Relaxed structures from a DFT study of the etch step *Si + *NH2 + HF(g) → *Si-F + NH3(g) (HF turning NH2 into NH3; once the site has reacted with 2 HF) on bare β-Si3N4(0001)

They can include metastable forms, forms that only their symmetry keeps from distorting, and reference structures, such as a clean host or a free molecule. Many lattices were held, and may come from another functional. Learned potentials proposed many of the starting structures, and made any amorphous part.

A slab (2 F, 20 H, 60 N and 45 Si atoms), relaxed in r2SCAN+rVV10 with the first 60 atoms held:
127
Lattice="13.1581 0 0 -6.5791 11.3953 0 0 0 22.5" pbc="T T F"
H 10.907 0.976 6
H 6.859 1.361 6
H 1.971 1.461 6
H 4.328 4.775 6
H 0.28 5.159 6
H 8.55 5.26 6
H -2.251 8.573 6
H 6.859 8.958 6
H 1.971 9.058 6
H 4.546 1.866 6.36
H -0.657 2.727 6.36
H 9.269 3.005 6.359
H -2.033 5.664 6.36
H 5.922 6.525 6.36
H 2.689 6.803 6.359
H 4.546 9.463 6.36
H -0.657 10.323 6.36
H -3.89 10.602 6.359
N 8.772 0 7.197
Si 10.487 0.212 7.197
Si 7.731 1.379 7.197
Si 1.52 2.207 7.197
N -0.203 2.392 7.197
N 4.609 2.426 7.197
N 8.752 2.779 7.197
N 2.193 3.798 7.197
Si 3.908 4.011 7.197
Si 1.152 5.177 7.197
Si 8.099 6.006 7.197
N -1.97 6.225 7.197
N 6.376 6.191 7.197
N 2.173 6.577 7.197
N -4.386 7.597 7.197
Si -2.672 7.809 7.197
Si 7.731 8.975 7.197
Si 1.52 9.804 7.197
N -0.203 9.989 7.197
N 4.609 10.023 7.197
N -4.406 10.375 7.197
N 4.386 0 8.649
N 10.985 1.02 8.649
N 1.97 1.372 8.649
N 6.783 1.406 8.649
Si 5.059 1.591 8.649
Si -1.152 2.42 8.649
Si 9.251 3.586 8.649
N -2.193 3.799 8.649
N 4.406 4.818 8.649
N 0.203 5.205 8.649
N 8.549 5.171 8.649
Si -1.52 5.389 8.649
Si 5.427 6.218 8.649
Si 2.672 7.384 8.649
N 4.386 7.597 8.649
N -2.173 8.617 8.649
N 1.97 8.969 8.649
N 6.782 9.003 8.649
Si 5.059 9.188 8.649
Si -1.152 10.017 8.649
Si -3.908 11.183 8.649
Si 10.508 0.183 10.069
Si 7.753 1.393 10.068
Si 1.49 2.213 10.069
N -0.227 2.358 10.106
N 4.658 2.419 10.112
N 8.728 2.817 10.111
N 2.196 3.799 10.111
Si 3.921 3.99 10.072
Si 1.161 5.2 10.073
Si 8.074 6.02 10.067
N -1.925 6.215 10.104
N 6.348 6.161 10.107
N 2.154 6.617 10.105
N -4.382 7.614 10.12
Si -2.644 7.778 10.11
Si 7.744 9.007 10.079
Si 1.509 9.793 10.104
N -0.219 9.981 10.112
N 4.644 10.007 10.111
N -4.412 10.424 10.118
N 2.201 11.385 10.125
N 10.915 1.046 11.524
N 2.026 1.448 11.542
N 4.325 4.82 11.544
N 0.222 5.099 11.531
N 8.605 5.25 11.524
Si -1.241 10.015 11.506
N 4.386 0.018 11.63
N 6.815 1.291 11.554
Si 5.087 1.61 11.632
Si -1.172 2.427 11.62
Si 9.254 3.64 11.621
N 10.962 3.799 11.563
Si -1.522 5.391 11.642
Si 5.416 6.198 11.637
Si 2.672 7.374 11.632
N 4.383 7.588 11.583
N -2.199 8.609 11.58
N 6.807 8.946 11.554
N 1.947 8.993 11.588
Si 5.073 9.165 11.629
Si -3.934 11.215 11.645
Si 10.462 0.032 12.788
Si 7.994 1.511 12.755
Si 1.316 2.34 12.797
Si 3.859 3.773 12.795
Si 1.345 5.229 12.789
Si 7.932 6.185 12.772
Si -5.183 9.046 12.795
N -0.265 2.361 13.036
N 4.662 2.406 13.046
N 8.763 2.877 13.035
N -1.907 6.208 13.015
N 6.348 6.163 13.025
N 2.216 6.547 13.014
Si -2.6 7.669 13.038
Si 1.639 9.821 13.037
N -0.186 10.004 13.044
N 4.53 9.979 13.006
N -4.432 10.442 13.038
N 8.78 0.062 13.233
N -4.378 7.598 13.234
N 2.182 3.769 13.262
H -0.546 9.217 13.61
H -0.502 10.812 13.588
F -2.125 8.607 14.259
F 1.862 9.036 14.375

A slab (3 F, 21 H, 60 N and 45 Si atoms), relaxed in r2SCAN+rVV10 with the first 60 atoms held:
129
Lattice="13.1581 0 0 -6.5791 11.3953 0 0 0 22.5" pbc="T T F"
H 10.907 0.976 6
H 6.859 1.361 6
H 1.971 1.461 6
H 4.328 4.775 6
H 0.28 5.159 6
H 8.55 5.26 6
H -2.251 8.573 6
H 6.859 8.958 6
H 1.971 9.058 6
H 4.546 1.866 6.36
H -0.657 2.727 6.36
H 9.269 3.005 6.359
H -2.033 5.664 6.36
H 5.922 6.525 6.36
H 2.689 6.803 6.359
H 4.546 9.463 6.36
H -0.657 10.323 6.36
H -3.89 10.602 6.359
N 8.772 0 7.197
Si 10.487 0.212 7.197
Si 7.731 1.379 7.197
Si 1.52 2.207 7.197
N -0.203 2.392 7.197
N 4.609 2.426 7.197
N 8.752 2.779 7.197
N 2.193 3.798 7.197
Si 3.908 4.011 7.197
Si 1.152 5.177 7.197
Si 8.099 6.006 7.197
N -1.97 6.225 7.197
N 6.376 6.191 7.197
N 2.173 6.577 7.197
N -4.386 7.597 7.197
Si -2.672 7.809 7.197
Si 7.731 8.975 7.197
Si 1.52 9.804 7.197
N -0.203 9.989 7.197
N 4.609 10.023 7.197
N -4.406 10.375 7.197
N 4.386 0 8.649
N 10.985 1.02 8.649
N 1.97 1.372 8.649
N 6.783 1.406 8.649
Si 5.059 1.591 8.649
Si -1.152 2.42 8.649
Si 9.251 3.586 8.649
N -2.193 3.799 8.649
N 4.406 4.818 8.649
N 0.203 5.205 8.649
N 8.549 5.171 8.649
Si -1.52 5.389 8.649
Si 5.427 6.218 8.649
Si 2.672 7.384 8.649
N 4.386 7.597 8.649
N -2.173 8.617 8.649
N 1.97 8.969 8.649
N 6.782 9.003 8.649
Si 5.059 9.188 8.649
Si -1.152 10.017 8.649
Si -3.908 11.183 8.649
Si 10.496 0.184 10.061
Si 7.735 1.387 10.103
Si 1.491 2.214 10.068
N -0.228 2.368 10.104
N 4.649 2.42 10.105
N 8.728 2.809 10.112
N 2.192 3.801 10.116
Si 3.919 3.99 10.07
Si 1.16 5.203 10.074
Si 8.071 6.023 10.063
N -1.934 6.209 10.106
N 6.348 6.161 10.106
N 2.153 6.617 10.105
N -4.379 7.611 10.121
Si -2.642 7.779 10.111
Si 7.748 9.007 10.076
Si 1.509 9.794 10.105
N -0.22 9.986 10.115
N 4.642 10.01 10.107
N -4.41 10.423 10.117
N 2.192 11.385 10.119
N 10.911 1.051 11.509
N 2.004 1.444 11.542
N 4.316 4.833 11.537
N 0.211 5.113 11.529
N 8.597 5.237 11.522
N 6.814 8.939 11.546
Si -1.237 10.019 11.516
N 4.386 0.02 11.623
N 6.816 1.365 11.585
Si 5.076 1.62 11.631
Si -1.167 2.413 11.614
Si 9.262 3.638 11.557
N 10.958 3.793 11.591
Si -1.527 5.394 11.643
Si 5.409 6.201 11.632
Si 2.674 7.38 11.628
N 4.385 7.593 11.579
N -2.189 8.604 11.583
N 1.95 8.992 11.586
Si 5.082 9.169 11.624
Si -3.933 11.219 11.646
Si 10.454 0.005 12.743
Si 1.307 2.345 12.798
Si 3.819 3.799 12.786
Si 1.327 5.246 12.792
Si 7.927 6.201 12.756
Si -5.189 9.055 12.793
Si 7.768 1.444 13.013
N -0.277 2.358 13.04
N 4.564 2.406 13.016
N 8.711 2.841 12.988
N -1.938 6.193 13.021
N 6.347 6.16 13.019
N 2.219 6.549 13.011
Si -2.604 7.672 13.039
Si 1.647 9.826 13.038
N -0.18 10.01 13.049
N 4.584 9.989 13.004
N -4.428 10.444 13.039
N 8.809 0.051 13.185
N -4.381 7.604 13.228
N 2.147 3.787 13.266
H -0.531 9.221 13.614
H -0.475 10.818 13.612
H 9.315 3.023 13.785
F 6.837 1.314 14.295
F -2.125 8.597 14.264
F 1.87 9.021 14.364

A slab (3 F, 18 H, 59 N and 45 Si atoms), relaxed in r2SCAN+rVV10 with the first 60 atoms held:
125
Lattice="13.1581 0 0 -6.5791 11.3953 0 0 0 22.5" pbc="T T F"
H 10.907 0.976 6
H 6.859 1.361 6
H 1.971 1.461 6
H 4.328 4.775 6
H 0.28 5.159 6
H 8.55 5.26 6
H -2.251 8.573 6
H 6.859 8.958 6
H 1.971 9.058 6
H 4.546 1.866 6.36
H -0.657 2.727 6.36
H 9.268 3.005 6.359
H -2.033 5.664 6.36
H 5.922 6.525 6.36
H 2.69 6.803 6.359
H 4.546 9.463 6.36
H -0.657 10.323 6.36
H -3.89 10.602 6.359
N 8.772 0 7.197
Si 10.487 0.212 7.197
Si 7.731 1.378 7.197
Si 1.52 2.207 7.197
N -0.203 2.392 7.197
N 4.609 2.426 7.197
N 8.752 2.779 7.197
N 2.193 3.798 7.197
Si 3.908 4.011 7.197
Si 1.152 5.177 7.197
Si 8.099 6.006 7.197
N -1.97 6.225 7.197
N 6.376 6.19 7.197
N 2.173 6.577 7.197
N -4.386 7.597 7.197
Si -2.672 7.809 7.197
Si 7.731 8.975 7.197
Si 1.52 9.804 7.197
N -0.203 9.989 7.197
N 4.609 10.023 7.197
N -4.406 10.375 7.197
N 4.386 0 8.649
N 10.985 1.02 8.649
N 1.97 1.372 8.649
N 6.782 1.406 8.649
Si 5.059 1.591 8.649
Si -1.152 2.42 8.649
Si 9.251 3.586 8.649
N -2.193 3.798 8.649
N 4.406 4.818 8.649
N 0.203 5.205 8.649
N 8.549 5.171 8.649
Si -1.52 5.39 8.649
Si 5.427 6.218 8.649
Si 2.672 7.384 8.649
N 4.386 7.597 8.649
N -2.173 8.617 8.649
N 1.97 8.969 8.649
N 6.782 9.003 8.649
Si 5.059 9.188 8.649
Si -1.152 10.017 8.649
Si -3.908 11.183 8.649
Si 10.516 0.197 10.059
Si 7.723 1.407 10.127
Si 1.511 2.227 10.064
N -0.19 2.411 10.072
N 4.615 2.416 10.095
N 8.744 2.799 10.088
N 2.206 3.811 10.135
Si 3.927 4.008 10.082
Si 1.157 5.197 10.077
Si 8.058 5.953 10.111
N -1.951 6.211 10.098
N 6.339 6.173 10.12
N 2.165 6.599 10.09
Si -2.678 7.753 10.097
Si 7.702 9.005 10.112
N -0.214 10.006 10.114
N 4.617 10.015 10.072
N -4.412 10.408 10.127
N 8.776 0.001 10.2
N 8.739 7.583 10.191
Si 1.538 9.782 10.16
Si -1.407 10.035 11.313
N 11.033 1.078 11.407
N 1.995 1.442 11.539
N 4.341 4.865 11.542
N 0.205 5.145 11.524
N 6.752 1.431 11.579
Si 5.044 1.658 11.632
Si -1.111 2.448 11.578
Si 9.342 3.492 11.596
N -2.154 3.813 11.562
N 8.564 5.101 11.599
Si -1.531 5.411 11.644
Si 2.649 7.346 11.613
N 4.363 7.656 11.638
N -2.213 8.609 11.557
N 1.921 8.94 11.621
N 6.73 9.036 11.599
Si 4.967 9.278 11.621
N 4.357 0.028 11.66
Si 5.409 6.26 11.653
Si -3.996 11.219 11.672
Si 10.003 0.609 12.673
Si 1.323 2.348 12.816
N 9.111 2.264 12.81
Si 3.79 3.852 12.796
Si 1.294 5.239 12.813
Si 7.964 6.183 12.787
Si -5.219 9.046 12.822
N 4.104 10.268 12.796
N -0.26 2.398 13.026
N 4.471 2.421 12.993
N -1.939 6.234 13.006
N 6.376 6.247 13.018
N 2.276 6.481 12.995
Si 7.659 1.394 13.053
Si -2.573 7.722 13.074
Si 2.465 9.748 13.071
N -4.463 10.442 13.062
N -4.362 7.615 13.232
N 2.13 3.796 13.285
N 1.92 11.329 13.274
F -2.069 8.72 14.196
F 6.794 1.779 14.305
F 2.173 8.877 14.344

A slab (3 F, 18 H, 59 N and 45 Si atoms), relaxed in r2SCAN+rVV10 with the first 60 atoms held:
125
Lattice="13.1581 0 0 -6.5791 11.3953 0 0 0 22.5" pbc="T T F"
H 10.907 0.976 6
H 6.859 1.361 6
H 1.971 1.461 6
H 4.328 4.775 6
H 0.28 5.159 6
H 8.55 5.26 6
H -2.251 8.573 6
H 6.859 8.958 6
H 1.971 9.058 6
H 4.546 1.866 6.36
H -0.657 2.727 6.36
H 9.268 3.005 6.359
H -2.033 5.664 6.36
H 5.922 6.525 6.36
H 2.69 6.803 6.359
H 4.546 9.463 6.36
H -0.657 10.323 6.36
H -3.89 10.602 6.359
N 8.772 0 7.197
Si 10.487 0.212 7.197
Si 7.731 1.378 7.197
Si 1.52 2.207 7.197
N -0.203 2.392 7.197
N 4.609 2.426 7.197
N 8.752 2.779 7.197
N 2.193 3.798 7.197
Si 3.908 4.011 7.197
Si 1.152 5.177 7.197
Si 8.099 6.006 7.197
N -1.97 6.225 7.197
N 6.376 6.19 7.197
N 2.173 6.577 7.197
N -4.386 7.597 7.197
Si -2.672 7.809 7.197
Si 7.731 8.975 7.197
Si 1.52 9.804 7.197
N -0.203 9.989 7.197
N 4.609 10.023 7.197
N -4.406 10.375 7.197
N 4.386 0 8.649
N 10.985 1.02 8.649
N 1.97 1.372 8.649
N 6.782 1.406 8.649
Si 5.059 1.591 8.649
Si -1.152 2.42 8.649
Si 9.251 3.586 8.649
N -2.193 3.798 8.649
N 4.406 4.818 8.649
N 0.203 5.205 8.649
N 8.549 5.171 8.649
Si -1.52 5.39 8.649
Si 5.427 6.218 8.649
Si 2.672 7.384 8.649
N 4.386 7.597 8.649
N -2.173 8.617 8.649
N 1.97 8.969 8.649
N 6.782 9.003 8.649
Si 5.059 9.188 8.649
Si -1.152 10.017 8.649
Si -3.908 11.183 8.649
Si 10.501 0.182 10.056
Si 7.746 1.394 10.077
Si 1.508 2.216 10.066
N -0.207 2.39 10.091
N 4.654 2.415 10.112
N 8.739 2.808 10.107
N 2.206 3.799 10.115
Si 3.931 3.986 10.074
Si 1.155 5.181 10.071
Si 8.077 6.016 10.075
N -1.934 6.222 10.1
N 6.348 6.159 10.109
N 2.153 6.593 10.087
N -4.399 7.619 10.143
Si -2.648 7.793 10.122
Si 7.73 9.016 10.091
Si 1.502 9.781 10.133
N -0.219 9.977 10.109
N 4.637 10.007 10.103
N -4.427 10.427 10.117
N 2.206 11.384 10.161
N 11.004 1.062 11.475
N 6.8 1.31 11.548
N 2.017 1.446 11.538
N 4.335 4.813 11.549
N 0.214 5.092 11.53
N 8.599 5.23 11.533
Si -1.222 10.021 11.538
N 4.374 0.013 11.609
Si 5.072 1.594 11.64
Si -1.135 2.479 11.595
Si 9.259 3.622 11.618
N -2.192 3.814 11.562
Si -1.533 5.415 11.644
Si 5.434 6.177 11.645
Si 2.665 7.32 11.596
N 4.384 7.562 11.594
N -2.206 8.627 11.577
N 2.013 8.959 11.582
N 6.766 8.996 11.587
Si 5.034 9.135 11.575
Si -3.931 11.213 11.644
Si 10.452 0.253 12.797
Si 7.942 1.457 12.78
Si 1.313 2.319 12.804
Si 3.843 3.769 12.797
Si 1.329 5.216 12.797
Si 7.962 6.201 12.776
Si -5.173 9.053 12.807
F -0.228 10.044 12.799
N 4.223 10.007 12.89
N -0.276 2.331 13.04
N 4.64 2.401 13.046
N 8.82 2.779 13.007
N -1.92 6.222 13.017
N 6.374 6.178 13.025
N 2.252 6.502 12.996
Si 2.435 9.727 13.047
N -4.471 10.474 13.04
Si -2.548 7.72 13.064
N -4.359 7.616 13.229
N 8.813 0.069 13.27
N 2.163 3.754 13.266
F -2.125 8.662 14.263
F 2.015 9.001 14.361

A slab (3 F, 21 H, 60 N and 45 Si atoms), relaxed in r2SCAN+rVV10 with the first 60 atoms held:
129
Lattice="13.1581 0 0 -6.5791 11.3953 0 0 0 22.5" pbc="T T F"
H 10.907 0.976 6
H 6.859 1.361 6
H 1.971 1.461 6
H 4.328 4.775 6
H 0.28 5.159 6
H 8.55 5.26 6
H -2.251 8.573 6
H 6.859 8.958 6
H 1.971 9.058 6
H 4.546 1.866 6.36
H -0.657 2.727 6.36
H 9.269 3.005 6.359
H -2.033 5.664 6.36
H 5.922 6.525 6.36
H 2.689 6.803 6.359
H 4.546 9.463 6.36
H -0.657 10.323 6.36
H -3.89 10.602 6.359
N 8.772 0 7.197
Si 10.487 0.212 7.197
Si 7.731 1.379 7.197
Si 1.52 2.207 7.197
N -0.203 2.392 7.197
N 4.609 2.426 7.197
N 8.752 2.779 7.197
N 2.193 3.798 7.197
Si 3.908 4.011 7.197
Si 1.152 5.177 7.197
Si 8.099 6.006 7.197
N -1.97 6.225 7.197
N 6.376 6.191 7.197
N 2.173 6.577 7.197
N -4.386 7.597 7.197
Si -2.672 7.809 7.197
Si 7.731 8.975 7.197
Si 1.52 9.804 7.197
N -0.203 9.989 7.197
N 4.609 10.023 7.197
N -4.406 10.375 7.197
N 4.386 0 8.649
N 10.985 1.02 8.649
N 1.97 1.372 8.649
N 6.783 1.406 8.649
Si 5.059 1.591 8.649
Si -1.152 2.42 8.649
Si 9.251 3.586 8.649
N -2.193 3.799 8.649
N 4.406 4.818 8.649
N 0.203 5.205 8.649
N 8.549 5.171 8.649
Si -1.52 5.389 8.649
Si 5.427 6.218 8.649
Si 2.672 7.384 8.649
N 4.386 7.597 8.649
N -2.173 8.617 8.649
N 1.97 8.969 8.649
N 6.782 9.003 8.649
Si 5.059 9.188 8.649
Si -1.152 10.017 8.649
Si -3.908 11.183 8.649
Si 10.506 0.183 10.069
Si 7.752 1.391 10.068
Si 1.489 2.214 10.068
N -0.228 2.354 10.106
N 4.658 2.421 10.109
N 8.726 2.815 10.109
N 2.197 3.798 10.112
Si 3.922 3.991 10.072
Si 1.163 5.202 10.073
Si 8.074 6.019 10.067
N -1.926 6.213 10.103
N 6.348 6.169 10.107
N 2.155 6.621 10.108
N -4.382 7.613 10.122
Si -2.643 7.776 10.111
Si 7.744 9.004 10.078
Si 1.507 9.792 10.107
N -0.221 9.975 10.114
N 4.65 10.01 10.113
N -4.413 10.422 10.118
N 2.2 11.384 10.122
N 10.909 1.042 11.526
N 2.016 1.442 11.545
N 4.32 4.834 11.538
N 0.223 5.099 11.528
N 8.603 5.245 11.523
Si -1.239 10.009 11.515
N 4.388 0.018 11.606
N 6.814 1.287 11.553
Si 5.09 1.613 11.63
Si -1.175 2.418 11.619
Si 9.251 3.633 11.619
N 10.96 3.788 11.552
Si -1.521 5.375 11.632
Si 5.412 6.206 11.635
Si 2.673 7.386 11.636
N 4.387 7.602 11.585
N -2.199 8.6 11.587
N 1.94 9.002 11.598
N 6.824 8.976 11.567
Si 5.079 9.179 11.639
Si -3.921 11.223 11.62
Si 10.452 0.028 12.791
Si 7.983 1.509 12.762
Si 1.315 2.35 12.797
Si 3.857 3.786 12.79
Si 1.341 5.237 12.79
Si 7.93 6.174 12.772
Si -5.162 9.033 12.801
N -0.265 2.36 13.034
N 4.659 2.422 13.027
N 8.758 2.874 13.033
N -1.911 6.174 13.011
N 6.347 6.174 13.022
N 2.216 6.552 13.014
Si -2.59 7.638 13.039
Si 1.606 9.828 13.049
N 4.553 9.992 13.018
N -4.366 10.422 13.043
N -0.212 9.984 13.061
N 8.772 0.06 13.236
N -4.372 7.584 13.236
N 2.18 3.778 13.259
H -0.528 9.146 13.577
H -0.623 10.718 13.666
H -3.14 10.814 14.11
F -2.115 8.532 14.281
F 1.86 9.037 14.376
F -2.372 11.147 14.611

A slab (3 F, 21 H, 60 N and 45 Si atoms), relaxed in r2SCAN+rVV10 with the first 60 atoms held:
129
Lattice="13.1581 0 0 -6.5791 11.3953 0 0 0 22.5" pbc="T T F"
H 10.907 0.976 6
H 6.859 1.361 6
H 1.971 1.461 6
H 4.328 4.775 6
H 0.28 5.159 6
H 8.55 5.26 6
H -2.251 8.573 6
H 6.859 8.958 6
H 1.971 9.058 6
H 4.546 1.866 6.36
H -0.657 2.727 6.36
H 9.269 3.005 6.359
H -2.033 5.664 6.36
H 5.922 6.525 6.36
H 2.689 6.803 6.359
H 4.546 9.463 6.36
H -0.657 10.323 6.36
H -3.89 10.602 6.359
N 8.772 0 7.197
Si 10.487 0.212 7.197
Si 7.731 1.379 7.197
Si 1.52 2.207 7.197
N -0.203 2.392 7.197
N 4.609 2.426 7.197
N 8.752 2.779 7.197
N 2.193 3.798 7.197
Si 3.908 4.011 7.197
Si 1.152 5.177 7.197
Si 8.099 6.006 7.197
N -1.97 6.225 7.197
N 6.376 6.191 7.197
N 2.173 6.577 7.197
N -4.386 7.597 7.197
Si -2.672 7.809 7.197
Si 7.731 8.975 7.197
Si 1.52 9.804 7.197
N -0.203 9.989 7.197
N 4.609 10.023 7.197
N -4.406 10.375 7.197
N 4.386 0 8.649
N 10.985 1.02 8.649
N 1.97 1.372 8.649
N 6.783 1.406 8.649
Si 5.059 1.591 8.649
Si -1.152 2.42 8.649
Si 9.251 3.586 8.649
N -2.193 3.799 8.649
N 4.406 4.818 8.649
N 0.203 5.205 8.649
N 8.549 5.171 8.649
Si -1.52 5.389 8.649
Si 5.427 6.218 8.649
Si 2.672 7.384 8.649
N 4.386 7.597 8.649
N -2.173 8.617 8.649
N 1.97 8.969 8.649
N 6.782 9.003 8.649
Si 5.059 9.188 8.649
Si -1.152 10.017 8.649
Si -3.908 11.183 8.649
Si 10.508 0.184 10.067
Si 7.755 1.394 10.066
Si 1.495 2.212 10.068
N -0.221 2.363 10.101
N 4.657 2.417 10.117
N 8.728 2.818 10.111
N 2.195 3.802 10.113
Si 3.92 3.988 10.072
Si 1.155 5.2 10.07
Si 8.072 6.023 10.065
N -1.924 6.218 10.099
N 6.343 6.163 10.108
N 2.152 6.617 10.114
N -4.383 7.615 10.114
Si -2.645 7.78 10.112
Si 7.745 9.006 10.079
Si 1.51 9.796 10.102
N -0.218 9.974 10.119
N 4.641 10.006 10.109
N -4.408 10.423 10.118
N 2.203 11.387 10.121
N 10.924 1.058 11.512
N 2.042 1.445 11.536
N 4.309 4.827 11.548
N 0.213 5.1 11.528
N 8.596 5.253 11.517
N 6.802 8.943 11.547
Si -1.223 9.994 11.533
N 6.822 1.293 11.554
Si 5.096 1.599 11.636
Si -1.167 2.438 11.61
Si 9.251 3.65 11.618
N 10.961 3.801 11.553
Si -1.543 5.397 11.641
Si 5.415 6.198 11.641
Si 2.668 7.384 11.635
N 4.378 7.589 11.603
N -2.204 8.606 11.582
N 1.967 9.006 11.586
Si 5.073 9.172 11.628
Si -3.923 11.205 11.647
N 4.403 0.003 11.651
Si 10.484 0.058 12.786
Si 7.996 1.537 12.753
Si 1.327 2.325 12.794
Si 3.877 3.765 12.796
Si 1.351 5.196 12.762
Si 7.926 6.181 12.772
Si -5.198 9.052 12.798
N -0.254 2.374 13.025
N 8.753 2.907 13.04
N 6.342 6.139 13.028
N -1.981 6.194 13.002
N 2.15 6.567 13.025
Si -2.623 7.677 13.05
Si 1.689 9.86 13.029
N 4.555 10.007 12.998
N -4.453 10.452 13.035
N 4.677 2.4 13.051
N -0.14 9.922 13.071
N 8.801 0.102 13.218
N 8.754 7.603 13.231
N 2.196 3.763 13.257
H -0.369 9.036 13.571
H -0.516 10.63 13.71
H 1.053 7.222 14.158
F -2.198 8.645 14.25
F 2.094 9.129 14.353
F 0.239 7.469 14.614

A slab (3 F, 21 H, 60 N and 45 Si atoms), relaxed in r2SCAN+rVV10 with the first 60 atoms held:
129
Lattice="13.1581 0 0 -6.5791 11.3953 0 0 0 22.5" pbc="T T F"
H 10.907 0.976 6
H 6.859 1.361 6
H 1.971 1.461 6
H 4.328 4.775 6
H 0.28 5.159 6
H 8.55 5.26 6
H -2.251 8.573 6
H 6.859 8.958 6
H 1.971 9.058 6
H 4.546 1.866 6.36
H -0.657 2.727 6.36
H 9.269 3.005 6.359
H -2.033 5.664 6.36
H 5.922 6.525 6.36
H 2.689 6.803 6.359
H 4.546 9.463 6.36
H -0.657 10.323 6.36
H -3.89 10.602 6.359
N 8.772 0 7.197
Si 10.487 0.212 7.197
Si 7.731 1.379 7.197
Si 1.52 2.207 7.197
N -0.203 2.392 7.197
N 4.609 2.426 7.197
N 8.752 2.779 7.197
N 2.193 3.798 7.197
Si 3.908 4.011 7.197
Si 1.152 5.177 7.197
Si 8.099 6.006 7.197
N -1.97 6.225 7.197
N 6.376 6.191 7.197
N 2.173 6.577 7.197
N -4.386 7.597 7.197
Si -2.672 7.809 7.197
Si 7.731 8.975 7.197
Si 1.52 9.804 7.197
N -0.203 9.989 7.197
N 4.609 10.023 7.197
N -4.406 10.375 7.197
N 4.386 0 8.649
N 10.985 1.02 8.649
N 1.97 1.372 8.649
N 6.783 1.406 8.649
Si 5.059 1.591 8.649
Si -1.152 2.42 8.649
Si 9.251 3.586 8.649
N -2.193 3.799 8.649
N 4.406 4.818 8.649
N 0.203 5.205 8.649
N 8.549 5.171 8.649
Si -1.52 5.389 8.649
Si 5.427 6.218 8.649
Si 2.672 7.384 8.649
N 4.386 7.597 8.649
N -2.173 8.617 8.649
N 1.97 8.969 8.649
N 6.782 9.003 8.649
Si 5.059 9.188 8.649
Si -1.152 10.017 8.649
Si -3.908 11.183 8.649
Si 10.491 0.182 10.062
Si 7.748 1.399 10.105
Si 1.48 2.209 10.069
N -0.23 2.367 10.109
N 4.628 2.42 10.108
N 8.73 2.812 10.103
N 2.19 3.798 10.136
Si 3.907 3.994 10.053
Si 1.154 5.204 10.075
Si 8.089 6.013 10.072
N -1.933 6.22 10.101
N 6.357 6.161 10.101
N 2.165 6.603 10.103
N -4.379 7.614 10.12
Si -2.645 7.785 10.111
Si 7.743 9 10.078
Si 1.504 9.789 10.109
N -0.23 9.984 10.121
N 4.64 10.006 10.104
N -4.413 10.425 10.12
N 2.189 11.375 10.12
N 10.911 1.041 11.503
N 4.353 4.819 11.511
N 0.194 5.114 11.518
N 8.618 5.24 11.522
N 6.808 8.933 11.549
Si -1.234 10.02 11.532
N 6.798 1.325 11.561
N 2.007 1.446 11.554
Si 5.111 1.59 11.56
Si -1.211 2.423 11.611
Si 9.223 3.589 11.646
N 10.94 3.798 11.563
Si -1.558 5.384 11.633
Si 5.443 6.218 11.625
Si 2.69 7.367 11.62
N 4.394 7.59 11.581
N -2.208 8.621 11.586
N 1.937 8.959 11.588
Si 5.073 9.182 11.629
N 4.372 0.033 11.682
Si -3.955 11.204 11.651
Si 10.421 0.032 12.76
Si 1.248 2.317 12.79
Si 3.716 3.934 12.767
Si 1.255 5.237 12.812
Si 7.939 6.151 12.776
Si -5.192 9.027 12.796
Si 7.795 1.513 13.011
N -0.322 2.362 13.047
N 4.567 2.519 12.965
N 8.686 2.859 13.022
N 6.35 6.143 13.024
N -1.881 6.218 13.017
N 2.303 6.438 12.984
Si -2.602 7.67 13.042
Si 1.653 9.823 13.034
N -0.176 10.001 13.05
N 4.554 10.005 12.994
N -4.453 10.434 13.044
N 8.779 0.045 13.186
N 8.777 7.58 13.233
N 2.095 3.759 13.291
H -0.538 9.231 13.631
H -0.418 10.835 13.6
H 4.417 1.939 13.785
F 6.718 1.261 14.198
F -2.144 8.61 14.267
F 1.865 8.97 14.337
